Relaxed structures from a DFT study of the reaction O-H* + SiH2(NHtBu)2 → O-SiH2(NHtBu)* + tBuNH2 (first ligand exchange) on α-cristobalite SiO2(101) with 4.9 single silanols per nm²

They can include metastable forms and reference structures, such as a clean host or a free molecule. Learned potentials proposed many of the starting structures, and made any amorphous part.

A slab (C8H38N2O64Si33), relaxed in r2SCAN+rVV10 with the first 40 atoms held:
145
Lattice="12.8567 0 0 -2.0524 12.6918 0 0 0 27.5" pbc="T T F"
H 7.08 2.814 6
H 3.353 5.987 6
H -0.375 9.16 6
H 8.755 12.333 6
H 1.73 0.184 6.474
H 10.859 3.357 6.474
H 7.132 6.53 6.474
H 3.405 9.703 6.474
O 5.86 1.102 7.332
O 2.133 4.275 7.332
O 11.262 7.448 7.332
O 7.535 10.621 7.332
Si 6.589 2.542 7.355
Si 2.862 5.715 7.355
Si -0.866 8.888 7.355
Si 8.264 12.061 7.355
Si 2.254 0.295 7.843
O 9.267 0.518 7.773
Si 11.383 3.467 7.843
O 5.539 3.691 7.773
Si 7.656 6.64 7.843
O 1.812 6.864 7.773
Si 3.929 9.813 7.843
O 10.941 10.037 7.773
O 0 2.816 7.898
O 9.129 5.989 7.898
O 5.402 9.162 7.898
O 1.675 12.335 7.898
Si 5.232 0.017 8.345
O 2.383 1.84 8.29
Si 1.505 3.19 8.345
O 11.512 5.013 8.29
Si 10.634 6.363 8.345
O 7.785 8.186 8.29
Si 6.907 9.536 8.345
O 4.058 11.358 8.29
O 7.806 2.577 8.414
O 4.078 5.75 8.414
O 0.351 8.923 8.414
O 9.481 12.096 8.414
Si 10.781 11.241 8.845
Si 9.105 1.717 8.855
O 10.407 2.674 8.864
Si 5.377 4.895 8.856
O 6.683 5.844 8.864
Si 1.647 8.065 8.85
O 2.954 9.016 8.866
O -0.773 12.196 8.863
O 5.273 0.642 9.834
O 1.537 3.828 9.824
O 10.622 6.981 9.839
O 6.965 10.161 9.824
O 1.404 7.506 10.345
O 10.594 10.668 10.34
O 8.916 1.136 10.353
O 5.173 4.353 10.366
O 0.053 2.161 11.209
O 5.521 8.472 11.235
O 1.779 11.636 11.222
Si 4.614 0.362 11.274
Si 0.857 3.567 11.257
O 9.229 5.327 11.338
Si 10.002 6.751 11.312
Si 6.3 9.89 11.262
O 5.249 11.088 11.545
O 3.59 1.56 11.624
O -0.149 4.775 11.606
O 8.994 7.952 11.689
Si 9.383 1.327 11.893
Si 5.642 4.534 11.907
Si 1.935 7.672 11.865
Si 11.084 10.887 11.864
O 3.41 7.043 11.987
O 10.863 0.731 12.139
O 7.109 3.905 12.123
O -0.307 10.254 12.096
O -1.641 12.454 12.242
O 9.47 2.884 12.295
O 2.065 9.229 12.292
O 5.76 0.339 12.421
Si 12.409 1.124 12.355
O 2.013 3.545 12.389
Si 8.65 4.271 12.427
O 5.749 6.084 12.36
O 11.198 6.777 12.401
Si 4.921 7.474 12.37
O 7.445 9.947 12.398
Si 1.236 10.611 12.36
Si 3.341 2.697 12.75
Si 5.047 12.17 12.728
O 8.344 0.506 12.832
O 4.595 3.711 12.832
Si -0.357 5.893 12.763
O 0.926 6.875 12.845
Si 8.78 9.107 12.807
O 10.033 10.137 12.82
O -0.219 1.822 13.816
O 4.991 8.279 13.776
O 1.425 11.322 13.821
O 8.767 4.873 13.93
H 4.814 10.378 14.014
H 0.694 1.805 14.137
O 4.831 11.345 14.127
O 3.007 1.978 14.176
O -0.67 5.166 14.184
H 9.633 5.18 14.221
H 2.302 11.239 14.214
H 3.308 1.067 14.277
H -0.45 4.23 14.254
O 8.594 8.459 14.266
H 5.401 7.883 14.609
H 9.021 11.55 14.649
H 6.238 5.033 14.85
H 8.155 9.076 14.927
H 4.564 5.611 14.97
H 7.608 12.545 15.035
H 6.616 10.517 15.323
C 5.405 5.204 15.534
H 7.133 7.277 15.498
C 8.5 12.072 15.454
H 11.209 0.169 15.824
H 5.1 4.24 15.944
N 6.275 7.439 16.027
N 7.236 10.062 15.992
H 9.915 9.913 16.321
C 5.827 6.154 16.648
C 8.13 11.112 16.58
H 7.823 5.326 16.763
H 3.831 6.917 17.031
Si 6.361 8.91 16.965
C 9.388 10.438 17.12
H 4.973 9.356 17.238
H 6.491 12.334 17.303
C 6.985 5.533 17.432
H 10.059 11.189 17.539
C 4.643 6.426 17.57
C 7.407 11.88 17.689
H 6.676 4.589 17.886
H 9.152 9.722 17.91
H 4.268 5.484 17.97
H 8.043 12.676 18.082
H 7.328 6.199 18.227
H 7.069 8.748 18.26
H 4.924 7.054 18.421
H 7.145 11.222 18.521

A slab (C8H38N2O64Si33), relaxed in r2SCAN+rVV10 with the first 40 atoms held:
145
Lattice="12.8567 0 0 -2.0524 12.6918 0 0 0 27.5" pbc="T T F"
H 7.08 2.814 6
H 3.353 5.987 6
H -0.375 9.16 6
H 8.755 12.333 6
H 1.73 0.184 6.474
H 10.859 3.357 6.474
H 7.132 6.53 6.474
H 3.405 9.703 6.474
O 5.86 1.102 7.332
O 2.133 4.275 7.332
O 11.262 7.448 7.332
O 7.535 10.621 7.332
Si 6.589 2.542 7.355
Si 2.862 5.715 7.355
Si -0.866 8.888 7.355
Si 8.264 12.061 7.355
Si 2.254 0.295 7.843
O 9.267 0.518 7.773
Si 11.383 3.467 7.843
O 5.539 3.691 7.773
Si 7.656 6.64 7.843
O 1.812 6.864 7.773
Si 3.929 9.813 7.843
O 10.941 10.037 7.773
O 0 2.816 7.898
O 9.129 5.989 7.898
O 5.402 9.162 7.898
O 1.675 12.335 7.898
Si 5.232 0.017 8.345
O 2.383 1.84 8.29
Si 1.505 3.19 8.345
O 11.512 5.013 8.29
Si 10.634 6.363 8.345
O 7.785 8.186 8.29
Si 6.907 9.536 8.345
O 4.058 11.358 8.29
O 7.806 2.577 8.414
O 4.078 5.75 8.414
O 0.351 8.923 8.414
O 9.481 12.096 8.414
Si 5.378 4.89 8.849
Si 9.106 1.72 8.852
O 10.407 2.677 8.862
O 6.678 5.849 8.863
Si 1.651 8.065 8.852
O 2.953 9.021 8.863
Si 10.781 11.238 8.855
O -0.775 12.195 8.863
O 5.239 0.662 9.82
O 1.523 3.836 9.822
O 10.65 7.012 9.822
O 6.902 10.176 9.827
O 5.191 4.283 10.335
O 1.465 7.485 10.349
O 8.928 1.154 10.353
O 10.605 10.669 10.359
O 0.064 2.183 11.246
O 9.16 5.377 11.229
Si 4.571 0.439 11.267
Si 0.846 3.602 11.262
Si 9.964 6.781 11.258
O 5.423 8.58 11.291
Si 6.226 9.989 11.28
O 1.728 11.716 11.272
O 3.553 1.657 11.582
O -0.176 4.811 11.585
O 8.956 7.997 11.593
O 5.246 11.224 11.607
Si 9.391 1.394 11.887
Si 5.657 4.529 11.865
Si 1.924 7.707 11.887
Si 11.069 10.886 11.899
O 7.125 3.925 12.148
O 10.857 0.778 12.162
O 9.523 2.966 12.238
O 5.78 6.109 12.165
O 3.388 7.087 12.16
O 2.05 9.273 12.246
O -0.318 10.287 12.175
O -1.685 12.453 12.27
O 5.731 0.486 12.384
Si 12.407 1.146 12.388
O 2 3.631 12.396
Si 8.668 4.327 12.369
O 11.119 6.786 12.393
Si 4.939 7.47 12.371
O 7.41 9.994 12.387
Si 1.236 10.658 12.405
Si 3.328 2.771 12.737
Si -0.409 5.928 12.737
Si 8.723 9.123 12.735
O 8.331 0.644 12.843
O 4.594 3.775 12.826
O 0.854 6.932 12.824
O 10.007 10.1 12.838
Si 5.003 12.329 12.783
O 8.898 5.012 13.832
O -0.205 1.83 13.85
O 5.189 8.032 13.878
O 1.486 11.306 13.876
H 6.117 8.098 14.143
H 0.71 1.8 14.166
O 2.981 2.047 14.155
H 9.805 4.972 14.166
O -0.748 5.198 14.154
O 8.359 8.399 14.157
H 2.376 11.209 14.249
O 4.67 11.655 14.194
H -0.375 4.322 14.3
H 8.729 7.521 14.311
H 3.424 1.216 14.355
H 7.959 11.951 14.392
H 2.499 7.738 14.918
H 5.358 11.354 14.877
H 4.258 9.214 15.421
H 8.93 10.86 15.4
C 8.407 11.82 15.378
H 8.3 0.789 15.493
H 9.147 12.61 15.519
H 1.473 9.016 15.594
C 2.021 8.102 15.831
H 6.806 10.023 15.773
N 6.318 10.834 16.149
H 1.311 7.34 16.158
H 4.308 6.689 16.297
N 3.998 9.393 16.384
C 8.731 0.564 16.469
C 7.344 11.88 16.47
H 9.476 1.328 16.696
C 3.078 8.365 16.901
H 7.942 0.627 17.219
C 3.829 7.062 17.204
Si 5.091 10.326 17.304
H 3.147 6.292 17.574
C 7.988 11.612 17.832
H 8.429 10.614 17.861
H 4.506 11.561 17.885
H 4.6 7.228 17.958
H 1.882 9.826 17.962
H 8.776 12.342 18.03
C 2.415 8.897 18.17
H 5.661 9.556 18.449
H 1.705 8.168 18.564
H 7.254 11.686 18.638
H 3.155 9.088 18.953

A slab (C8H38N2O64Si33), relaxed in r2SCAN+rVV10 with the first 40 atoms held:
145
Lattice="12.8567 0 0 -2.0524 12.6918 0 0 0 27.5" pbc="T T F"
H 7.08 2.814 6
H 3.353 5.987 6
H -0.375 9.16 6
H 8.755 12.333 6
H 1.73 0.184 6.474
H 10.859 3.357 6.474
H 7.132 6.53 6.474
H 3.405 9.703 6.474
O 5.86 1.102 7.332
O 2.133 4.275 7.332
O 11.262 7.448 7.332
O 7.535 10.621 7.332
Si 6.589 2.542 7.355
Si 2.862 5.715 7.355
Si -0.866 8.888 7.355
Si 8.264 12.061 7.355
Si 2.254 0.295 7.843
O 9.267 0.518 7.773
Si 11.383 3.467 7.843
O 5.539 3.691 7.773
Si 7.656 6.64 7.843
O 1.812 6.864 7.773
Si 3.929 9.813 7.843
O 10.941 10.037 7.773
O 0 2.816 7.898
O 9.129 5.989 7.898
O 5.402 9.162 7.898
O 1.675 12.335 7.898
Si 5.232 0.017 8.345
O 2.383 1.84 8.29
Si 1.505 3.19 8.345
O 11.512 5.013 8.29
Si 10.634 6.363 8.345
O 7.785 8.186 8.29
Si 6.907 9.536 8.345
O 4.058 11.358 8.29
O 7.806 2.577 8.414
O 4.078 5.75 8.414
O 0.351 8.923 8.414
O 9.481 12.096 8.414
Si 10.776 11.237 8.846
Si 9.107 1.72 8.854
O 10.407 2.678 8.863
Si 5.378 4.893 8.854
O 6.681 5.847 8.863
Si 1.65 8.066 8.854
O 2.955 9.017 8.864
O -0.776 12.189 8.866
O 5.244 0.66 9.828
O 1.525 3.824 9.826
O 10.668 6.997 9.826
O 6.936 10.168 9.828
O 10.53 10.647 10.327
O 8.941 1.151 10.358
O 5.192 4.331 10.358
O 1.449 7.499 10.355
O 0.104 2.123 11.241
O 9.224 5.298 11.22
O 5.497 8.475 11.227
O 1.773 11.647 11.193
Si 4.598 0.379 11.283
Si 0.873 3.549 11.271
Si 9.997 6.722 11.26
Si 6.276 9.896 11.269
O -0.159 4.745 11.619
O 8.959 7.909 11.601
O 5.248 11.086 11.623
O 3.584 1.575 11.672
Si 11.058 10.818 11.844
Si 9.413 1.344 11.897
Si 5.661 4.521 11.897
Si 1.922 7.696 11.892
O -0.329 10.179 11.989
O 7.139 3.919 12.139
O 3.398 7.085 12.116
O 10.887 0.743 12.158
O 9.512 2.905 12.302
O 5.771 6.082 12.307
O 2.028 9.249 12.313
Si 1.191 10.639 12.328
O -1.668 12.375 12.25
O 5.78 0.381 12.388
Si 12.446 1.082 12.381
O 2.031 3.571 12.393
Si 8.686 4.287 12.374
O 11.15 6.741 12.395
Si 4.94 7.463 12.371
O 7.437 9.902 12.396
Si 8.756 9.036 12.747
O 8.362 0.547 12.827
Si 3.349 2.718 12.802
O 4.622 3.725 12.84
Si -0.382 5.881 12.751
O 0.884 6.883 12.835
O 10.033 10.025 12.82
Si 5.051 12.224 12.761
O 1.36 11.447 13.697
O -0.145 1.743 13.848
O 8.908 5.01 13.825
O 5.12 8.187 13.827
H 0.777 1.731 14.151
H 9.815 4.968 14.162
O -0.727 5.178 14.182
H 8.69 7.375 14.236
H 6.022 8.207 14.171
O 8.456 8.31 14.176
H 4.759 10.571 14.217
O 4.869 11.53 14.222
O 2.985 2.111 14.251
H -0.338 4.311 14.347
H -0.287 9.19 14.53
H 1.099 11.165 14.623
H 3.591 1.52 14.776
H 5.706 2.653 14.801
H -1.298 11.555 14.787
H 6.924 1.372 14.945
H 2.935 12.578 15.352
C 6.348 2.114 15.498
C -0.458 9.003 15.592
H 11.456 8.46 15.683
H 10.328 10.665 15.687
C -1.592 11.216 15.782
H 7.057 2.827 15.925
N 4.533 0.535 15.993
H 0.342 8.354 15.96
N 0.815 10.971 16.262
C -0.524 10.308 16.384
H -1.778 12.096 16.398
H 1.533 10.287 16.49
C 5.539 1.452 16.61
H 4.097 3.065 16.74
H 2.049 0.691 16.899
Si 1.205 12.532 16.952
H 4.953 12.593 16.954
C 4.783 2.524 17.394
C 6.49 0.677 17.525
H 5.487 3.237 17.824
C -0.843 10.013 17.85
H 7.245 1.345 17.947
H 11.041 9.524 17.94
H 4.211 2.093 18.221
H -0.089 9.355 18.288
H 5.954 0.208 18.351
H -0.875 10.935 18.435
H 1.604 12.408 18.381

A slab (C4H27NO64Si33), relaxed in r2SCAN+rVV10 with the first 40 atoms held:
129
Lattice="12.8567 0 0 -2.0524 12.6918 0 0 0 27.5" pbc="T T F"
H 7.08 2.814 6
H 3.353 5.987 6
H -0.375 9.16 6
H 8.755 12.333 6
H 1.73 0.184 6.474
H 10.859 3.357 6.474
H 7.132 6.53 6.474
H 3.405 9.703 6.474
O 5.86 1.102 7.332
O 2.133 4.275 7.332
O 11.262 7.448 7.332
O 7.535 10.621 7.332
Si 6.589 2.542 7.355
Si 2.862 5.715 7.355
Si -0.866 8.888 7.355
Si 8.264 12.061 7.355
Si 2.254 0.295 7.843
O 9.267 0.518 7.773
Si 11.383 3.467 7.843
O 5.539 3.691 7.773
Si 7.656 6.64 7.843
O 1.812 6.864 7.773
Si 3.929 9.813 7.843
O 10.941 10.037 7.773
O 0 2.816 7.898
O 9.129 5.989 7.898
O 5.402 9.162 7.898
O 1.675 12.335 7.898
Si 5.232 0.017 8.345
O 2.383 1.84 8.29
Si 1.505 3.19 8.345
O 11.512 5.013 8.29
Si 10.634 6.363 8.345
O 7.785 8.186 8.29
Si 6.907 9.536 8.345
O 4.058 11.358 8.29
O 7.806 2.577 8.414
O 4.078 5.75 8.414
O 0.351 8.923 8.414
O 9.481 12.096 8.414
Si 9.109 1.722 8.847
O 10.408 2.679 8.862
Si 5.377 4.891 8.853
O 6.679 5.848 8.864
Si 1.649 8.066 8.853
O 2.954 9.018 8.865
Si 10.776 11.237 8.852
O -0.774 12.188 8.865
O 5.271 0.632 9.836
O 1.538 3.83 9.824
O 10.671 7.01 9.82
O 6.9 10.161 9.835
O 8.939 1.153 10.346
O 5.187 4.308 10.349
O 10.536 10.672 10.345
O 1.447 7.498 10.352
O 0.125 2.125 11.227
O 9.177 5.354 11.199
O 1.759 11.656 11.249
Si 4.604 0.375 11.28
Si 0.882 3.557 11.266
Si 9.987 6.756 11.252
O 5.472 8.527 11.32
Si 6.268 9.94 11.302
O 3.585 1.589 11.597
O -0.16 4.742 11.609
O 8.979 7.966 11.591
O 5.276 11.16 11.667
Si 9.429 1.394 11.87
Si 5.664 4.508 11.885
Si 1.915 7.685 11.891
Si 11.06 10.842 11.868
O -0.328 10.204 12.005
O 10.89 0.765 12.131
O 7.143 3.909 12.123
O 3.386 7.062 12.119
O 9.556 2.963 12.231
Si 8.685 4.316 12.347
O 5.768 6.075 12.261
O 2.032 9.238 12.317
O -1.661 12.4 12.28
O 5.751 0.402 12.424
Si 12.444 1.104 12.373
O 2.042 3.581 12.394
O 11.138 6.735 12.388
Si 4.925 7.443 12.397
O 7.453 9.953 12.4
Si 1.19 10.623 12.371
Si 3.358 2.705 12.748
Si -0.396 5.873 12.745
O 8.358 0.657 12.821
O 4.626 3.707 12.837
O 0.869 6.876 12.828
Si 8.758 9.071 12.756
O 10.038 10.055 12.847
Si 5.07 12.313 12.787
O -0.181 1.806 13.829
O 8.903 5.017 13.806
O 1.327 11.321 13.821
O 5.061 8.052 13.904
H 0.724 1.761 14.168
O 3.018 1.964 14.159
H 9.803 4.968 14.156
O -0.732 5.155 14.169
H 5.959 8.22 14.218
O 8.419 8.327 14.163
O 4.957 11.651 14.246
H 3.342 1.06 14.266
H -0.405 4.257 14.291
H 8.698 7.409 14.253
H 1.954 10.844 14.456
H 3.591 9.434 14.806
H 1.862 7.755 15.212
H 0.657 9.041 15.367
N 3.138 10.103 15.429
Si 4.173 11.479 15.662
C 1.404 8.459 15.91
H 3.342 12.673 15.948
C 2.463 9.366 16.533
H 3.967 7.812 16.62
H 0.894 7.88 16.682
H 5.184 11.316 16.733
H 1.107 11.017 16.914
C 3.479 8.516 17.298
C 1.807 10.383 17.462
H 4.248 9.14 17.758
H 2.552 11.024 17.944
H 2.987 7.944 18.087
H 1.259 9.869 18.252

A slab (C4H27NO64Si33), relaxed in r2SCAN+rVV10 with the first 40 atoms held:
129
Lattice="12.8567 0 0 -2.0524 12.6918 0 0 0 27.5" pbc="T T F"
H 7.08 2.814 6
H 3.353 5.987 6
H -0.375 9.16 6
H 8.755 12.333 6
H 1.73 0.184 6.474
H 10.859 3.357 6.474
H 7.132 6.53 6.474
H 3.405 9.703 6.474
O 5.86 1.102 7.332
O 2.133 4.275 7.332
O 11.262 7.448 7.332
O 7.535 10.621 7.332
Si 6.589 2.542 7.355
Si 2.862 5.715 7.355
Si -0.866 8.888 7.355
Si 8.264 12.061 7.355
Si 2.254 0.295 7.843
O 9.267 0.518 7.773
Si 11.383 3.467 7.843
O 5.539 3.691 7.773
Si 7.656 6.64 7.843
O 1.812 6.864 7.773
Si 3.929 9.813 7.843
O 10.941 10.037 7.773
O 0 2.816 7.898
O 9.129 5.989 7.898
O 5.402 9.162 7.898
O 1.675 12.335 7.898
Si 5.232 0.017 8.345
O 2.383 1.84 8.29
Si 1.505 3.19 8.345
O 11.512 5.013 8.29
Si 10.634 6.363 8.345
O 7.785 8.186 8.29
Si 6.907 9.536 8.345
O 4.058 11.358 8.29
O 7.806 2.577 8.414
O 4.078 5.75 8.414
O 0.351 8.923 8.414
O 9.481 12.096 8.414
Si 10.775 11.238 8.848
Si 9.109 1.721 8.852
O 10.408 2.679 8.863
Si 5.378 4.893 8.856
O 6.681 5.848 8.863
Si 1.65 8.065 8.854
O 2.952 9.021 8.864
O -0.773 12.186 8.867
O 5.232 0.622 9.846
O 1.529 3.844 9.814
O 10.666 7.008 9.821
O 6.939 10.178 9.822
O 10.52 10.664 10.335
O 8.949 1.151 10.355
O 5.196 4.332 10.362
O 1.458 7.496 10.355
O 0.142 2.132 11.236
O 9.205 5.339 11.222
O 5.472 8.516 11.226
Si 4.602 0.412 11.318
Si 0.877 3.577 11.259
Si 9.993 6.753 11.258
Si 6.269 9.926 11.26
O 1.748 11.696 11.354
O -0.177 4.755 11.597
O 8.971 7.954 11.594
O 5.259 11.138 11.598
O 3.613 1.638 11.663
Si 9.438 1.372 11.885
Si 5.673 4.545 11.898
Si 1.926 7.686 11.895
Si 11.042 10.835 11.855
O -0.351 10.173 11.984
O 10.911 0.772 12.148
O 7.146 3.932 12.142
O 3.407 7.093 12.128
O 9.533 2.937 12.265
O 5.793 6.113 12.276
O 2.024 9.244 12.31
O -1.651 12.389 12.263
O 5.795 0.421 12.417
Si 12.471 1.104 12.382
O 2.044 3.641 12.369
Si 8.693 4.309 12.371
O 11.15 6.76 12.39
Si 4.949 7.485 12.37
O 7.425 9.936 12.391
Si 1.152 10.6 12.387
Si -0.393 5.883 12.74
Si 8.74 9.067 12.749
Si 5.081 12.263 12.748
O 8.384 0.588 12.827
Si 3.35 2.779 12.794
O 0.885 6.87 12.829
O 10.014 10.061 12.839
O 4.631 3.772 12.86
O -0.124 1.783 13.839
O 8.921 5.007 13.83
O 5.15 8.2 13.825
O 1.207 11.206 13.869
H 0.799 1.786 14.139
O 2.959 2.133 14.216
H 9.828 4.965 14.165
O -0.748 5.166 14.16
H 6.052 8.181 14.174
O 8.394 8.332 14.16
H 4.877 10.596 14.23
O 4.885 11.56 14.202
H -0.362 4.298 14.325
H 8.715 7.43 14.278
H 3.56 1.445 14.654
H 5.224 0.014 14.902
Si 1.253 11.624 15.438
N 4.425 0.26 15.486
H 6.596 1.802 15.629
H 5.16 2.836 15.707
H -0.081 12.088 15.879
H 1.662 10.437 16.229
C 5.77 2.126 16.268
C 4.939 0.924 16.719
H 4.592 12.291 16.9
H 3.103 2.047 16.984
H 6.197 2.642 17.13
C 3.768 12.653 17.517
C 3.753 1.385 17.559
H 3.16 0.537 17.911
H 3.195 11.791 17.864
H 6.24 0.463 18.392
H 4.108 1.927 18.437

A slab (C4H27NO64Si33), relaxed in r2SCAN+rVV10 with the first 40 atoms held:
129
Lattice="12.8567 0 0 -2.0524 12.6918 0 0 0 27.5" pbc="T T F"
H 7.08 2.814 6
H 3.353 5.987 6
H -0.375 9.16 6
H 8.755 12.333 6
H 1.73 0.184 6.474
H 10.859 3.357 6.474
H 7.132 6.53 6.474
H 3.405 9.703 6.474
O 5.86 1.102 7.332
O 2.133 4.275 7.332
O 11.262 7.448 7.332
O 7.535 10.621 7.332
Si 6.589 2.542 7.355
Si 2.862 5.715 7.355
Si -0.866 8.888 7.355
Si 8.264 12.061 7.355
Si 2.254 0.295 7.843
O 9.267 0.518 7.773
Si 11.383 3.467 7.843
O 5.539 3.691 7.773
Si 7.656 6.64 7.843
O 1.812 6.864 7.773
Si 3.929 9.813 7.843
O 10.941 10.037 7.773
O 0 2.816 7.898
O 9.129 5.989 7.898
O 5.402 9.162 7.898
O 1.675 12.335 7.898
Si 5.232 0.017 8.345
O 2.383 1.84 8.29
Si 1.505 3.19 8.345
O 11.512 5.013 8.29
Si 10.634 6.363 8.345
O 7.785 8.186 8.29
Si 6.907 9.536 8.345
O 4.058 11.358 8.29
O 7.806 2.577 8.414
O 4.078 5.75 8.414
O 0.351 8.923 8.414
O 9.481 12.096 8.414
Si 9.109 1.722 8.847
O 10.408 2.679 8.862
Si 5.377 4.891 8.854
O 6.679 5.848 8.864
Si 1.649 8.066 8.853
O 2.954 9.018 8.865
Si 10.776 11.237 8.851
O -0.774 12.189 8.865
O 5.271 0.633 9.836
O 1.536 3.831 9.824
O 10.669 7.011 9.819
O 6.9 10.161 9.835
O 8.942 1.151 10.346
O 10.537 10.669 10.343
O 5.19 4.309 10.35
O 1.447 7.497 10.352
O 0.119 2.133 11.231
O 9.174 5.361 11.203
Si 4.602 0.381 11.28
Si 0.879 3.563 11.267
Si 9.985 6.762 11.252
O 5.468 8.534 11.323
Si 6.266 9.945 11.302
O 1.753 11.665 11.251
O 3.587 1.599 11.595
O -0.159 4.752 11.61
O 8.978 7.973 11.591
O 5.276 11.168 11.663
Si 9.43 1.396 11.869
Si 5.665 4.512 11.886
Si 1.916 7.688 11.889
Si 11.061 10.844 11.865
O -0.328 10.203 12.007
O 10.89 0.767 12.137
O 7.144 3.913 12.13
O 3.385 7.063 12.12
O 9.557 2.966 12.223
Si 8.687 4.318 12.349
O 5.77 6.08 12.259
O 2.037 9.243 12.307
O -1.658 12.403 12.27
O 5.749 0.406 12.424
Si 12.445 1.105 12.375
O 2.04 3.587 12.395
O 11.137 6.744 12.388
Si 4.923 7.447 12.398
O 7.451 9.96 12.4
Si 1.19 10.625 12.37
Si 3.358 2.713 12.747
Si -0.397 5.884 12.745
O 8.356 0.664 12.82
O 4.626 3.716 12.838
O 0.869 6.885 12.829
Si 8.757 9.079 12.755
O 10.037 10.063 12.847
Si 5.07 12.318 12.785
O -0.174 1.797 13.833
O 8.912 5.013 13.81
O 1.328 11.315 13.823
O 5.058 8.052 13.907
H 9.817 4.971 14.15
H 0.734 1.756 14.165
O 3.015 1.974 14.158
O -0.74 5.168 14.169
H 5.957 8.222 14.22
O 8.415 8.337 14.163
O 4.958 11.653 14.243
H 3.358 1.079 14.279
H -0.392 4.28 14.308
H 8.709 7.424 14.264
H 1.96 10.839 14.453
H 3.606 9.432 14.829
H 1.912 7.735 15.25
H 0.686 9.009 15.326
N 3.143 10.11 15.436
Si 4.162 11.499 15.655
C 1.422 8.453 15.911
H 3.317 12.689 15.911
C 2.448 9.393 16.54
H 0.893 7.891 16.683
H 3.971 7.863 16.719
H 5.165 11.367 16.739
H 1.055 11.03 16.833
C 3.452 8.58 17.359
C 1.75 10.425 17.419
H 4.198 9.228 17.824
H 2.47 11.093 17.901
H 2.943 8.025 18.15
H 1.188 9.925 18.209

A slab (C4H27NO64Si33), relaxed in r2SCAN+rVV10 with the first 40 atoms held:
129
Lattice="12.8567 0 0 -2.0524 12.6918 0 0 0 27.5" pbc="T T F"
H 7.08 2.814 6
H 3.353 5.987 6
H -0.375 9.16 6
H 8.755 12.333 6
H 1.73 0.184 6.474
H 10.859 3.357 6.474
H 7.132 6.53 6.474
H 3.405 9.703 6.474
O 5.86 1.102 7.332
O 2.133 4.275 7.332
O 11.262 7.448 7.332
O 7.535 10.621 7.332
Si 6.589 2.542 7.355
Si 2.862 5.715 7.355
Si -0.866 8.888 7.355
Si 8.264 12.061 7.355
Si 2.254 0.294 7.843
O 9.266 0.518 7.774
Si 11.383 3.467 7.843
O 5.539 3.691 7.774
Si 7.656 6.64 7.843
O 1.812 6.864 7.774
Si 3.929 9.813 7.843
O 10.942 10.037 7.774
O 0 2.816 7.898
O 9.129 5.989 7.898
O 5.402 9.162 7.898
O 1.675 12.335 7.898
Si 5.232 0.017 8.345
O 2.383 1.84 8.29
Si 1.505 3.19 8.345
O 11.512 5.013 8.29
Si 10.634 6.363 8.345
O 7.785 8.186 8.29
Si 6.907 9.536 8.345
O 4.058 11.358 8.29
O 7.806 2.577 8.414
O 4.078 5.75 8.414
O 0.351 8.923 8.414
O 9.48 12.096 8.414
Si 9.108 1.721 8.849
O 10.408 2.678 8.863
Si 5.377 4.891 8.854
O 6.678 5.848 8.864
Si 1.65 8.067 8.853
O 2.955 9.017 8.865
Si 10.777 11.238 8.852
O -0.774 12.19 8.865
O 5.272 0.639 9.831
O 1.535 3.83 9.825
O 10.666 7.009 9.821
O 6.901 10.164 9.834
O 8.937 1.149 10.347
O 10.549 10.669 10.346
O 5.187 4.309 10.351
O 1.446 7.507 10.356
O 0.106 2.139 11.231
O 9.173 5.359 11.21
O 1.755 11.663 11.236
Si 4.601 0.382 11.272
Si 0.875 3.564 11.267
Si 9.983 6.761 11.254
O 5.472 8.528 11.312
Si 6.263 9.944 11.298
O 3.58 1.596 11.583
O -0.156 4.76 11.61
O 8.977 7.974 11.593
O 5.265 11.161 11.656
Si 9.419 1.389 11.874
Si 5.659 4.509 11.888
Si 1.914 7.697 11.893
Si 11.062 10.852 11.872
O -0.324 10.22 12.035
O 10.881 0.764 12.14
O 7.138 3.913 12.132
O 3.384 7.073 12.122
O 9.545 2.959 12.231
O 5.763 6.076 12.262
O 2.035 9.25 12.322
O -1.664 12.412 12.272
O 5.748 0.411 12.412
Si 12.434 1.111 12.376
O 2.035 3.581 12.396
Si 8.681 4.315 12.354
O 11.137 6.746 12.389
Si 4.926 7.449 12.395
O 7.446 9.961 12.399
Si 1.199 10.641 12.375
Si 3.353 2.704 12.742
Si -0.397 5.889 12.746
O 8.35 0.647 12.824
O 4.618 3.709 12.836
O 0.867 6.893 12.832
Si 8.753 9.083 12.755
O 10.033 10.068 12.846
Si 5.056 12.308 12.783
O -0.185 1.805 13.834
O 8.906 5.009 13.815
O 1.365 11.356 13.815
O 5.065 8.064 13.898
O 3.018 1.948 14.147
H 3.322 1.035 14.23
H 0.723 1.76 14.166
H 9.81 4.963 14.157
O -0.737 5.173 14.17
H 5.962 8.207 14.227
O 8.412 8.343 14.164
O 4.915 11.649 14.233
H -0.389 4.284 14.309
H 8.716 7.435 14.271
H 2.013 10.899 14.445
H 3.357 9.272 14.774
H 0.677 8.919 15.173
H 1.873 7.634 15.407
N 3.101 10.027 15.412
Si 4.523 10.999 15.665
C 1.327 8.438 15.907
H 5.697 10.22 16.124
C 2.289 9.447 16.527
H 0.848 11.064 16.48
H 4.204 12.059 16.646
H 0.698 7.988 16.677
H 3.791 7.973 17.059
C 1.502 10.569 17.2
C 3.191 8.744 17.545
H 2.164 11.316 17.639
H 3.87 9.453 18.026
H 0.883 10.158 17.999
H 2.594 8.273 18.328
